Relaxed crystal structures

Ag2MgO4 (P-1), relaxed in r2SCAN:
{"group": "P-1", "cell": {"a": 3.262, "b": 5.896, "c": 6.222, "alpha": 88.78, "beta": 120.32, "gamma": 63.89}, "sites": [["Mg", "1b", 0, 0, 0.5], ["Ag", "2i", -0.0628, 0.2664, -0.021], ["O", "2i", 0.3276, 0.9357, 0.2697], ["O", "2i", 0.3424, 0.3903, 0.2612]]}
